Relaxed structures: Pnma HfSi(110) on Im-3m W(110)

1 cell of HfSi(110) on 6 of W(110), with [001] along [1-1-1]; the film is strained by +4.9% and −1.0% in the plane and −0.8% along its normal. The learned potential PET-MAD placed the film on the substrate, for up to three pairs of terminations. DFT then relaxed up to 6 Å on each side of the interface, with the rest of the substrate held and the rest of the film rigid, and the same atoms of each slab alone.

The interface (14 Hf, 14 Si and 36 W atoms), relaxed in r2SCAN+rVV10:
64
Lattice="-5.4713 0 0 0 -7.7376 0 0 0 38.4" pbc="T T F"
W -4.559 -6.445 7.348
W -1.823 -6.445 7.348
W -5.47 -3.866 7.348
W -2.735 -3.866 7.348
W -3.647 -1.287 7.348
W -0.911 -1.287 7.348
W -5.47 -7.736 9.5
W -2.734 -7.736 9.5
W -3.646 -5.157 9.5
W -0.911 -5.157 9.5
W -4.558 -2.578 9.5
W -1.823 -2.578 9.5
W -4.559 -6.448 11.728
W -1.824 -6.448 11.728
W -2.736 -3.869 11.728
W 0 -3.869 11.728
W -3.647 -1.29 11.728
W -0.912 -1.29 11.728
W -2.739 -7.731 13.967
W -3.65 -5.16 13.964
W -0.91 -5.16 13.966
W -4.562 -2.575 13.963
W -1.828 -2.576 13.96
W -0.003 0 13.964
W -4.571 -6.465 16.216
W -1.831 -6.454 16.213
W -5.47 -3.864 16.181
W -2.729 -3.86 16.169
W -3.649 -1.277 16.217
W -0.91 -1.267 16.195
W -3.659 -5.16 18.342
W -1.755 -2.523 18.345
W -0.929 -5.154 18.423
W -4.485 -2.53 18.409
W -0.067 -0.033 18.477
W -2.809 -0.028 18.556
Si -2.805 -3.739 20.212
Si -4.654 -6.274 20.355
Hf -0.063 -3.723 20.695
Si -1.608 -1.337 20.827
Hf -1.84 -6.35 20.89
Hf -4.321 -0.694 21.751
Hf -2.965 -3.408 22.741
Si -0.188 -2.648 23.009
Si -3.04 -6.042 23.175
Hf -0.289 -5.292 23.597
Hf -1.648 -0.505 24
Si -4.43 -7.492 24.448
Si -1.593 -3.061 24.911
Hf -4.28 -2.3 25.282
Hf -2.944 -5.269 25.767
Si -0.124 -4.49 26.177
Si -2.851 -0.113 26.446
Hf -0.202 -7.069 26.886
Hf -1.526 -2.271 27.405
Si -4.302 -1.5 27.781
Si -1.591 -4.865 28.066
Hf -4.237 -4.079 28.496
Hf -2.959 -6.976 28.949
Si -0.197 -6.206 29.581
Si -2.916 -1.72 29.912
Hf -0.216 -1.113 29.987
Hf -1.533 -3.923 30.487
Si -4.283 -3.266 31.106

The strained slab of Pnma HfSi(110) alone (14 Hf and 14 Si atoms), relaxed in r2SCAN+rVV10:
28
Lattice="-5.4713 0 0 0 -7.7376 0 0 0 25.6" pbc="T T F"
Si -3.002 -4.24 7.192
Hf -0.244 -3.596 7.807
Hf -1.585 -6.39 8.299
Si -4.364 -5.813 8.352
Si -1.588 -1.298 8.693
Hf -4.299 -0.534 9.332
Hf -3 -3.448 9.787
Si -0.18 -2.657 10.224
Si -2.955 -6.023 10.503
Hf -0.249 -5.258 10.898
Hf -1.583 -0.457 11.387
Si -4.391 -7.423 11.849
Si -1.647 -3.04 12.126
Hf -4.307 -2.272 12.529
Hf -2.963 -5.225 13.061
Si -0.143 -4.447 13.471
Si -2.87 -0.069 13.74
Hf -0.221 -7.025 14.181
Hf -1.545 -2.227 14.699
Si -4.321 -1.456 15.075
Si -1.61 -4.821 15.36
Hf -4.256 -4.035 15.791
Hf -2.978 -6.932 16.243
Si -0.216 -6.162 16.875
Si -2.935 -1.675 17.206
Hf -0.235 -1.069 17.282
Hf -1.552 -3.879 17.782
Si -4.302 -3.222 18.4

The interface (14 Hf, 14 Si and 36 W atoms), relaxed in r2SCAN+rVV10:
64
Lattice="-5.4713 0 0 0 -7.7376 0 0 0 38.4" pbc="T T F"
W -4.559 -6.445 7.579
W -1.823 -6.445 7.579
W -5.47 -3.866 7.579
W -2.735 -3.866 7.579
W -3.647 -1.287 7.579
W -0.911 -1.287 7.579
W -5.47 -7.736 9.731
W -2.734 -7.736 9.731
W -3.646 -5.157 9.731
W -0.911 -5.157 9.731
W -4.558 -2.578 9.731
W -1.823 -2.578 9.731
W -4.559 -6.448 11.959
W -1.824 -6.448 11.959
W -2.736 -3.869 11.959
W 0 -3.869 11.959
W -3.647 -1.29 11.959
W -0.912 -1.29 11.959
W -3.652 -5.159 14.191
W -0.912 -5.156 14.193
W -4.558 -2.576 14.195
W -1.824 -2.576 14.191
W -2.733 -0.001 14.191
W 0 0 14.196
W -4.543 -6.453 16.412
W -1.809 -6.447 16.427
W -5.468 -3.86 16.438
W -2.737 -3.859 16.4
W -3.669 -1.298 16.442
W -0.926 -1.294 16.433
W -3.555 -5.097 18.593
W -0.823 -5.118 18.616
W -1.906 -2.616 18.619
W -2.777 -0.027 18.654
W -0.006 -0.024 18.665
W -4.635 -2.578 18.758
Si -4.48 -6.02 20.628
Si -1.255 -1.501 20.704
Hf -1.604 -6.624 20.76
Hf -4.062 -0.89 21.332
Hf -2.789 -3.791 21.524
Si -0.014 -3.112 22.107
Si -2.986 -6.267 22.766
Hf -0.192 -5.579 23.111
Hf -1.516 -0.808 23.452
Si -4.363 -0.065 23.935
Si -1.571 -3.372 24.135
Hf -4.262 -2.611 24.602
Hf -2.954 -5.502 25.215
Si -0.12 -4.737 25.597
Si -2.861 -0.392 25.862
Hf -0.197 -7.372 26.242
Hf -1.517 -2.537 26.811
Si -4.303 -1.777 27.212
Si -1.598 -5.118 27.44
Hf -4.233 -4.347 27.902
Hf -2.919 -7.271 28.394
Si -0.145 -6.513 28.77
Si -2.869 -2.067 29.292
Hf -0.174 -1.335 29.493
Hf -1.503 -4.3 29.936
Si -4.345 -3.5 30.567
Si -1.386 -6.866 30.815
Hf -4.158 -6.09 30.874

The strained slab of Pnma HfSi(110) alone (14 Hf and 14 Si atoms), relaxed in r2SCAN+rVV10:
28
Lattice="-5.4713 0 0 0 -7.7376 0 0 0 24" pbc="T T F"
Hf -1.466 -6.737 6.829
Si -4.137 -5.93 6.882
Si -1.637 -1.571 7.119
Hf -4.246 -0.77 7.746
Hf -2.933 -3.756 8.21
Si -0.152 -3.015 8.388
Si -2.903 -6.308 8.937
Hf -0.206 -5.548 9.288
Hf -1.53 -0.742 9.799
Si -4.339 -7.717 10.249
Si -1.573 -3.309 10.498
Hf -4.28 -2.557 10.904
Hf -2.928 -5.479 11.445
Si -0.111 -4.718 11.853
Si -2.869 -0.353 12.151
Hf -0.205 -7.333 12.531
Hf -1.524 -2.498 13.1
Si -4.31 -1.738 13.501
Si -1.606 -5.079 13.729
Hf -4.241 -4.308 14.191
Hf -2.926 -7.233 14.683
Si -0.153 -6.474 15.059
Si -2.876 -2.028 15.582
Hf -0.181 -1.296 15.782
Hf -1.511 -4.261 16.226
Si -4.353 -3.461 16.856
Si -1.394 -6.827 17.104
Hf -4.165 -6.051 17.163
